Relaxed structures: CaLaCo4Ge4

Films of CaLaCo4Ge4 with (101) faces were cut to different thicknesses. Each has the bulk's composition, and bare surfaces. The in-plane lattice was held at the bulk's, and all atoms relaxed.

CaLaCo4Ge4 (P4/mmm), relaxed in r2SCAN:
{"group": "P4/mmm", "cell": {"a": 3.977, "c": 10.428}, "sites": [["Ca", "1a", 0, 0, 0], ["Co", "4i", 0, 0.5, 0.2451], ["Ge", "2g", 0, 0, 0.3585], ["Ge", "2h", 0.5, 0.5, 0.1284], ["La", "1d", 0.5, 0.5, 0.5]]}

CaLaCo4Ge4 (P4/mmm), relaxed in PBEsol:
{"group": "P4/mmm", "cell": {"a": 3.957, "c": 10.281}, "sites": [["Ca", "1a", 0, 0, 0], ["Co", "4i", 0, 0.5, 0.2464], ["Ge", "2g", 0, 0, 0.3621], ["Ge", "2h", 0.5, 0.5, 0.1279], ["La", "1d", 0.5, 0.5, 0.5]]}

The (101) surface of CaLaCo4Ge4 (P4/mmm), 3.7 Å film, relaxed in r2SCAN:
10
Lattice="11.1619 0 0 0 3.9771 0 0 0 15.7491" pbc="T T F"
Ge 6.22 0 5.954
Ge 0.902 1.989 6.744
Co 6.365 1.989 6.873
Co 1.295 0 7.594
Ca 9.722 0 7.875
La 4.141 1.989 7.875
Co 6.986 0 8.155
Co 1.916 1.989 8.876
Ge 7.379 1.989 9.005
Ge 2.061 0 9.795

The (101) surface of CaLaCo4Ge4 (P4/mmm), 3.7 Å film, relaxed in PBEsol:
10
Lattice="11.0165 0 0 0 3.9573 0 0 0 15.7491" pbc="T T F"
Ge 6.166 0 5.943
Ge 0.913 1.979 6.673
Co 6.365 1.979 6.891
Co 1.32 0 7.568
Ca 9.595 0 7.875
La 4.087 1.979 7.875
Co 6.854 0 8.181
Co 1.809 1.979 8.858
Ge 7.261 1.979 9.076
Ge 2.007 0 9.806

The (101) surface of CaLaCo4Ge4 (P4/mmm), 7.4 Å film, relaxed in r2SCAN:
20
Lattice="11.1619 0 0 0 3.9771 0 0 0 19.4421" pbc="T T F"
Ge 6.593 0 6.491
Ge 0.87 1.989 6.568
Co 1.58 0 7.276
Co 6.759 1.989 7.354
La 3.888 1.989 7.535
Ca 9.721 0 7.696
Co 6.684 0 8.872
Co 1.032 1.989 8.959
Ge 7.803 1.989 9.374
Ge 2.145 0 9.451
Ge 4.696 0 9.991
Ge 10.2 1.989 10.068
Co 5.809 1.989 10.483
Co 0.157 0 10.57
Ca 8.282 0 11.746
La 2.953 1.989 11.907
Co 0.082 1.989 12.088
Co 5.261 0 12.166
Ge 5.971 1.989 12.874
Ge 0.248 0 12.951

The (101) surface of CaLaCo4Ge4 (P4/mmm), 7.4 Å film, relaxed in PBEsol:
20
Lattice="11.0165 0 0 0 3.9573 0 0 0 19.4421" pbc="T T F"
Ge 6.47 0 6.473
Ge 0.842 1.979 6.571
Co 1.563 0 7.289
Co 6.644 1.979 7.358
La 3.84 1.979 7.563
Ca 9.603 0 7.727
Co 6.594 0 8.851
Co 1.025 1.979 8.96
Ge 7.706 1.979 9.366
Ge 2.126 0 9.466
Ge 4.626 0 9.976
Ge 10.062 1.979 10.076
Co 5.727 1.979 10.483
Co 0.158 0 10.591
Ca 8.166 0 11.715
La 2.912 1.979 11.88
Co 0.108 1.979 12.084
Co 5.189 0 12.153
Ge 5.91 1.979 12.871
Ge 0.282 0 12.969

The (101) surface of CaLaCo4Ge4 (P4/mmm), 11.1 Å film, relaxed in r2SCAN:
30
Lattice="11.1619 0 0 0 3.9771 0 0 0 23.1352" pbc="T T F"
Ge 6.632 0 6.443
Ge 0.971 1.989 6.412
Co 1.624 0 7.125
Co 6.787 1.989 7.289
La 3.997 1.989 7.509
Ca 9.78 0 7.764
Co 0.99 1.989 8.803
Co 6.668 0 8.855
Ge 2.083 0 9.301
Ge 7.795 1.989 9.338
Ge 4.76 0 10.132
Ge 10.311 1.989 10.231
Co 5.87 1.989 10.613
Co 0.244 0 10.69
Ca 8.281 0 11.568
La 2.7 1.989 11.568
Co 5.157 0 12.445
Co 10.692 1.989 12.522
Ge 6.252 1.989 12.904
Ge 0.64 0 13.003
Ge 3.318 0 13.834
Ge 8.767 1.989 13.797
Co 9.894 0 14.28
Co 4.41 1.989 14.332
Ca 6.783 0 15.371
La 1.404 1.989 15.627
Co 9.776 1.989 15.847
Co 3.776 0 16.01
Ge 9.93 0 16.692
Ge 4.43 1.989 16.723

The (101) surface of CaLaCo4Ge4 (P4/mmm), 11.1 Å film, relaxed in PBEsol:
30
Lattice="11.0165 0 0 0 3.9573 0 0 0 23.1352" pbc="T T F"
Ge 0.939 1.979 6.426
Ge 6.518 0 6.461
Co 1.617 0 7.146
Co 6.682 1.979 7.334
La 3.944 1.979 7.547
Ca 9.666 0 7.806
Co 0.988 1.979 8.817
Co 6.581 0 8.869
Ge 2.084 0 9.325
Ge 7.721 1.979 9.362
Ge 4.666 0 10.125
Ge 10.176 1.979 10.248
Co 5.783 1.979 10.601
Co 0.253 0 10.708
Ca 8.173 0 11.568
La 2.665 1.979 11.568
Co 5.078 0 12.427
Co 10.564 1.979 12.534
Ge 6.171 1.979 12.887
Ge 0.664 0 13.01
Ge 3.247 0 13.81
Ge 8.626 1.979 13.774
Co 9.766 0 14.266
Co 4.342 1.979 14.318
Ca 6.681 0 15.33
La 1.386 1.979 15.588
Co 9.665 1.979 15.801
Co 3.714 0 15.989
Ge 9.829 0 16.674
Ge 4.391 1.979 16.709

The (101) surface of CaLaCo4Ge4 (P4/mmm), 14.8 Å film, relaxed in r2SCAN:
40
Lattice="11.1619 0 0 0 3.9771 0 0 0 26.8282" pbc="T T F"
Ge 6.61 0 6.439
Ge 0.957 1.989 6.399
Co 1.626 0 7.117
Co 6.767 1.989 7.285
La 3.977 1.989 7.49
Ca 9.767 0 7.714
Co 0.986 1.989 8.795
Co 6.657 0 8.853
Ge 2.087 0 9.293
Ge 7.792 1.989 9.325
Ge 4.755 0 10.132
Ge 10.264 1.989 10.167
Co 0.207 0 10.624
Co 5.869 1.989 10.609
Ca 8.302 0 11.6
La 2.738 1.989 11.569
Co 5.147 0 12.452
Co 10.665 1.989 12.467
Ge 0.595 0 12.892
Ge 6.265 1.989 12.894
Ge 3.365 0 13.936
Ge 8.858 1.989 13.934
Co 9.975 0 14.376
Co 4.457 1.989 14.361
Ca 6.82 0 15.228
La 1.222 1.989 15.259
Co 3.754 0 16.204
Co 9.254 1.989 16.219
Ge 10.368 0 16.696
Ge 4.858 1.989 16.662
Ge 1.874 0 17.535
Ge 7.331 1.989 17.504
Co 8.465 0 17.976
Co 2.975 1.989 18.033
Ca 5.355 0 19.114
La 11.146 1.989 19.339
Co 8.356 1.989 19.543
Co 2.335 0 19.712
Ge 8.512 0 20.389
Ge 3.004 1.989 20.429

The (101) surface of CaLaCo4Ge4 (P4/mmm), 14.8 Å film, relaxed in PBEsol:
40
Lattice="11.0165 0 0 0 3.9573 0 0 0 26.8282" pbc="T T F"
Ge 0.945 1.979 6.425
Ge 6.509 0 6.458
Co 1.626 0 7.152
Co 6.68 1.979 7.329
La 3.946 1.979 7.548
Ca 9.657 0 7.764
Co 0.996 1.979 8.819
Co 6.574 0 8.871
Ge 2.099 0 9.329
Ge 7.717 1.979 9.354
Ge 4.675 0 10.145
Ge 10.139 1.979 10.19
Co 0.225 0 10.648
Co 5.793 1.979 10.618
Ca 8.202 0 11.61
La 2.706 1.979 11.582
Co 5.077 0 12.453
Co 10.543 1.979 12.48
Ge 0.625 0 12.912
Ge 6.199 1.979 12.9
Ge 3.284 0 13.917
Ge 8.726 1.979 13.928
Co 4.383 1.979 14.349
Co 9.848 0 14.375
Ca 6.724 0 15.218
La 1.203 1.979 15.246
Co 3.684 0 16.18
Co 9.132 1.979 16.21
Ge 4.786 1.979 16.638
Ge 10.251 0 16.683
Ge 1.81 0 17.499
Ge 7.208 1.979 17.474
Co 8.351 0 17.957
Co 2.913 1.979 18.009
Ca 5.268 0 19.065
La 10.98 1.979 19.28
Co 8.246 1.979 19.499
Co 2.283 0 19.676
Ge 8.416 0 20.37
Ge 2.964 1.979 20.403
